Relaxed crystal structures

La3Y2Si5 (P63/mmc), relaxed in r2SCAN:
{"group": "P6_3/mmc", "cell": {"a": 4.562, "c": 31.219}, "sites": [["La", "2a", 0, 0, 0], ["La", "4f", "1/3", "2/3", 0.6056], ["Y", "4e", 0, 0, 0.1994], ["Si", "2c", "1/3", "2/3", 0.25], ["Si", "4f", "1/3", "2/3", 0.0564], ["Si", "4f", "1/3", "2/3", 0.1582]]}

La3Y2Si5 (Cmcm), relaxed in r2SCAN:
{"group": "Cmcm", "cell": {"a": 4.432, "b": 55.681, "c": 3.932}, "sites": [["La", "4c", 0, 0.03, 0.25], ["La", "4c", 0, 0.6328, 0.25], ["Y", "4c", 0, 0.2291, 0.25], ["Y", "4c", 0, 0.8238, 0.25], ["La", "4c", 0, 0.4262, 0.25], ["Si", "4c", 0, 0.4867, 0.25], ["Si", "4c", 0, 0.0904, 0.25], ["Si", "4c", 0, 0.6889, 0.25], ["Si", "4c", 0, 0.2826, 0.25], ["Si", "4c", 0, 0.8827, 0.25]]}

La3Y2Si5 (Cmcm), relaxed in r2SCAN:
{"group": "Cmcm", "cell": {"a": 4.421, "b": 68.35, "c": 6.451}, "sites": [["La", "4c", 0, 0.4902, 0.25], ["Y", "4c", 0, 0.0916, 0.25], ["Y", "4c", 0, 0.691, 0.25], ["Y", "4c", 0, 0.2905, 0.25], ["Y", "4c", 0, 0.89, 0.25], ["La", "4c", 0, 0.5464, 0.25], ["La", "4c", 0, 0.1454, 0.25], ["La", "4c", 0, 0.7449, 0.25], ["La", "4c", 0, 0.3443, 0.25], ["La", "4c", 0, 0.9442, 0.25], ["Si", "8f", 0, 0.0192, 0.0645], ["Si", "8f", 0, 0.6183, 0.0575], ["Si", "8f", 0, 0.2178, 0.0576], ["Si", "8f", 0, 0.8172, 0.0575], ["Si", "8f", 0, 0.4168, 0.0576]]}

La3Y2Si5 (C2/m), relaxed in r2SCAN:
{"group": "C2/m", "cell": {"a": 13.757, "b": 4.395, "c": 16.27, "beta": 97.99}, "sites": [["La", "4i", 0.3596, 0, 0.9904], ["La", "4i", 0.2263, 0, 0.2041], ["La", "4i", 0.7082, 0, 0.4009], ["Y", "4i", 0.497, 0, 0.2015], ["Y", "4i", 0.4373, 0, 0.401], ["Si", "4i", 0.0163, 0, 0.0784], ["Si", "4i", 0.8533, 0, 0.1266], ["Si", "4i", 0.8772, 0, 0.2788], ["Si", "4i", 0.0586, 0, 0.3239], ["Si", "4i", 0.0837, 0, 0.4772]]}

La3Y2Si5 (Pnma), relaxed in r2SCAN:
{"group": "Pnma", "cell": {"a": 41.5, "b": 3.939, "c": 5.907}, "sites": [["Y", "4c", 0.0332, 0.25, 0.6176], ["La", "4c", 0.2358, 0.25, 0.6166], ["Y", "4c", 0.4397, 0.25, 0.6179], ["La", "4c", 0.6317, 0.25, 0.612], ["La", "4c", 0.8401, 0.25, 0.6081], ["Si", "4c", 0.0071, 0.25, 0.1252], ["Si", "4c", 0.2045, 0.25, 0.1224], ["Si", "4c", 0.413, 0.25, 0.1234], ["Si", "4c", 0.6007, 0.25, 0.1213], ["Si", "4c", 0.8085, 0.25, 0.1115]]}

La3Y2Si5 (Cmcm), relaxed in r2SCAN:
{"group": "Cmcm", "cell": {"a": 4.42, "b": 13.645, "c": 32.323}, "sites": [["La", "4c", 0, 0.4462, 0.25], ["Y", "8f", 0, 0.5472, 0.149], ["Y", "8f", 0, 0.4527, 0.0493], ["La", "4c", 0, 0.7231, 0.25], ["La", "8f", 0, 0.2748, 0.1483], ["La", "8f", 0, 0.7238, 0.0494], ["Si", "8f", 0, 0.0874, 0.0115], ["Si", "8f", 0, 0.0873, 0.0879], ["Si", "8f", 0, 0.9123, 0.1097], ["Si", "8f", 0, 0.9137, 0.1852], ["Si", "8f", 0, 0.0894, 0.2105]]}

La3Y2Si5 (C2/c), relaxed in r2SCAN:
{"group": "C2/c", "cell": {"a": 13.657, "b": 13.645, "c": 10.95, "beta": 107.27}, "sites": [["La", "4e", 0, 0.0552, 0.25], ["Y", "8f", 0.2005, 0.0468, 0.6491], ["Y", "8f", 0.4011, 0.0469, 0.051], ["La", "4e", 0, 0.7757, 0.25], ["La", "8f", 0.2022, 0.7753, 0.6503], ["La", "8f", 0.4004, 0.7758, 0.0498], ["Si", "8f", 0.025, 0.0873, 0.9851], ["Si", "8f", 0.2283, 0.0869, 0.3907], ["Si", "8f", 0.4232, 0.0883, 0.789], ["Si", "8f", 0.6211, 0.0879, 0.1887], ["Si", "8f", 0.8202, 0.0879, 0.5877]]}

La3Y2Si5 (C2/m), relaxed in r2SCAN:
{"group": "C2/m", "cell": {"a": 13.737, "b": 4.402, "c": 32.535, "beta": 98}, "sites": [["La", "4i", 0.2943, 0, 0.0478], ["La", "4i", 0.5743, 0, 0.0558], ["La", "4i", 0.1614, 0, 0.1537], ["La", "4i", 0.642, 0, 0.2521], ["La", "4i", 0.2264, 0, 0.3514], ["La", "4i", 0.7079, 0, 0.4505], ["Y", "4i", 0.4316, 0, 0.1526], ["Y", "4i", 0.3714, 0, 0.2521], ["Y", "4i", 0.4976, 0, 0.3512], ["Y", "4i", 0.4368, 0, 0.4504], ["Si", "4i", 0.9201, 0, 0.0128], ["Si", "4i", 0.9511, 0, 0.0909], ["Si", "4i", 0.7873, 0, 0.115], ["Si", "4i", 0.8118, 0, 0.1911], ["Si", "4i", 0.993, 0, 0.2136], ["Si", "4i", 0.0179, 0, 0.2903], ["Si", "4i", 0.8506, 0, 0.3129], ["Si", "4i", 0.8759, 0, 0.3897], ["Si", "4i", 0.0582, 0, 0.412], ["Si", "4i", 0.0838, 0, 0.4887]]}

La3Y2Si5 (C2/m), relaxed in r2SCAN:
{"group": "C2/m", "cell": {"a": 13.148, "b": 4.512, "c": 16.513, "beta": 97.27}, "sites": [["La", "4i", 0.3605, 0, 0.9948], ["Y", "4i", 0.2263, 0, 0.2024], ["Y", "4i", 0.7089, 0, 0.4003], ["La", "4i", 0.5006, 0, 0.2036], ["La", "4i", 0.4342, 0, 0.4006], ["Si", "4i", 0.0187, 0, 0.0781], ["Si", "4i", 0.8415, 0, 0.1271], ["Si", "4i", 0.8586, 0, 0.2757], ["Si", "4i", 0.0781, 0, 0.327], ["Si", "4i", 0.1012, 0, 0.4751]]}

La3Y2Si5 (Amm2), relaxed in r2SCAN:
{"group": "Amm2", "cell": {"a": 32.194, "b": 4.401, "c": 13.754}, "sites": [["La", "2a", 0, 0, 0.8073], ["La", "4c", 0.0965, 0, 0.36], ["La", "4c", 0.1061, 0, 0.6368], ["La", "4c", 0.2032, 0, 0.1917], ["La", "4c", 0.3015, 0, 0.6407], ["La", "4c", 0.4009, 0, 0.1919], ["La", "2b", 0.5, 0, 0.6403], ["Y", "2a", 0, 0, 0.5366], ["Y", "4c", 0.2018, 0, 0.4626], ["Y", "4c", 0.3015, 0, 0.3699], ["Y", "4c", 0.4007, 0, 0.4631], ["Y", "2b", 0.5, 0, 0.3692], ["Si", "4c", 0.0377, 0, 0.1658], ["Si", "4c", 0.0616, 0, 0.9942], ["Si", "4c", 0.1402, 0, 0.002], ["Si", "4c", 0.1642, 0, 0.8309], ["Si", "4c", 0.2405, 0, 0.8299], ["Si", "4c", 0.2631, 0, 0.0037], ["Si", "4c", 0.3396, 0, 0.0034], ["Si", "4c", 0.3623, 0, 0.8285], ["Si", "4c", 0.4392, 0, 0.8288], ["Si", "4c", 0.4617, 0, 0.0031]]}
